Relaxed structures from a DFT study of gaseous TiCl4(NMe3); name: tetrachloro(trimethylamine)titanium

They can include metastable forms and fragments. An ion may have rearranged or come apart. Learned potentials proposed many of the starting structures.

The neutral form of TiCl4(NMe3) (3 C, 4 Cl, 9 H, 1 N and 1 Ti atoms, singlet), relaxed in ωB97X-D3(BJ):
18
pbc="F F F"
Ti -0.993 -1.602 -0.778
Cl -1.572 -2.006 1.307
Cl 0.995 -2.235 -1.478
Cl -2.058 -3.331 -1.621
Cl -2.112 -0.097 -1.932
C 1.183 -0.18 1.102
N 0.162 0.263 0.127
C 0.842 1.025 -0.943
C -0.776 1.174 0.82
H 0.701 -0.729 1.92
H 1.713 0.696 1.515
H 1.907 -0.838 0.606
H 1.563 0.377 -1.457
H 0.103 1.386 -1.667
H 1.376 1.888 -0.508
H -1.53 1.538 0.113
H -1.277 0.639 1.636
H -0.225 2.035 1.237

The cation of TiCl4(NMe3) (3 C, 4 Cl, 9 H, 1 N and 1 Ti atoms, charge +1, doublet), relaxed in ωB97X-D3(BJ):
18
pbc="F F F"
Ti -2.369 -0.492 -1.698
Cl -0.542 -0.437 -2.863
Cl -2.503 1.395 -0.64
Cl -4.075 -0.832 -2.922
Cl -2.124 -2.043 -0.205
C 1.539 -0.975 0.074
N 0.881 0.183 0.631
C 1.063 1.48 0.023
C 0.075 0.051 1.823
H 0.773 -1.733 -0.167
H 2.211 -1.402 0.84
H 2.101 -0.701 -0.826
H 0.747 1.42 -1.033
H 0.479 2.239 0.555
H 2.138 1.73 0.043
H -0.938 0.431 1.606
H 0.032 -0.996 2.142
H 0.513 0.683 2.616

The anion of TiCl4(NMe3) (3 C, 4 Cl, 9 H, 1 N and 1 Ti atoms, charge -1, doublet), relaxed in ωB97X-D3(BJ):
18
pbc="F F F"
Ti -0.978 -1.626 -0.783
Cl -1.675 -1.979 1.408
Cl 1.126 -2.265 -1.514
Cl -2.037 -3.483 -1.688
Cl -2.24 -0.035 -1.919
C 1.194 -0.165 1.104
N 0.184 0.294 0.14
C 0.84 1.035 -0.946
C -0.76 1.189 0.828
H 0.697 -0.735 1.901
H 1.731 0.698 1.547
H 1.912 -0.821 0.596
H 1.555 0.377 -1.456
H 0.08 1.36 -1.669
H 1.373 1.921 -0.547
H -1.522 1.529 0.116
H -1.256 0.641 1.639
H -0.224 2.066 1.245

The neutral form of TiCl3(NMe3) (3 C, 3 Cl, 9 H, 1 N and 1 Ti atoms, doublet), relaxed in ωB97X-D3(BJ):
17
pbc="F F F"
Ti 0.765 -1.802 0.261
Cl 2.917 -1.344 -0.126
Cl -0.416 -2.974 -1.257
Cl 0.071 -2.24 2.357
C -1.505 0.08 0.189
N -0.042 0.172 -0.029
C 0.554 1.104 0.951
C 0.233 0.626 -1.409
H -1.968 1.072 0.049
H -1.936 -0.631 -0.527
H -1.7 -0.275 1.209
H 1.638 1.162 0.785
H 0.111 2.11 0.842
H 0.367 0.731 1.967
H -0.195 -0.094 -2.119
H -0.213 1.621 -1.58
H 1.319 0.68 -1.564

The cation of TiCl3(NMe3) (3 C, 3 Cl, 9 H, 1 N and 1 Ti atoms, charge +1, singlet), relaxed in ωB97X-D3(BJ):
17
pbc="F F F"
Ti 0.56 -1.675 0.616
Cl 2.687 -1.682 0.48
Cl -0.345 -3.114 -0.67
Cl -0.13 -1.831 2.627
C -1.546 0.233 0.018
N -0.056 0.169 -0.062
C 0.555 1.223 0.801
C 0.394 0.331 -1.476
H -1.884 1.213 -0.353
H -1.984 -0.561 -0.602
H -1.865 0.11 1.061
H 1.649 1.164 0.737
H 0.222 2.212 0.45
H 0.235 1.081 1.841
H -0.059 -0.451 -2.1
H 0.078 1.319 -1.843
H 1.489 0.259 -1.526

The anion of TiCl3(NMe3) (3 C, 3 Cl, 9 H, 1 N and 1 Ti atoms, charge -1, triplet), relaxed in ωB97X-D3(BJ):
17
pbc="F F F"
Ti 0.647 -1.854 0.585
Cl 3.003 -1.481 0.206
Cl -0.596 -3.127 -1.048
Cl -0.182 -1.758 2.851
C -1.526 0.22 0.071
N -0.066 0.19 -0.06
C 0.559 1.185 0.817
C 0.339 0.39 -1.454
H -1.936 1.205 -0.234
H -1.958 -0.57 -0.56
H -1.796 0.016 1.117
H 1.652 1.1 0.732
H 0.244 2.214 0.545
H 0.273 0.976 1.857
H -0.106 -0.401 -2.074
H 0.014 1.383 -1.828
H 1.434 0.312 -1.523
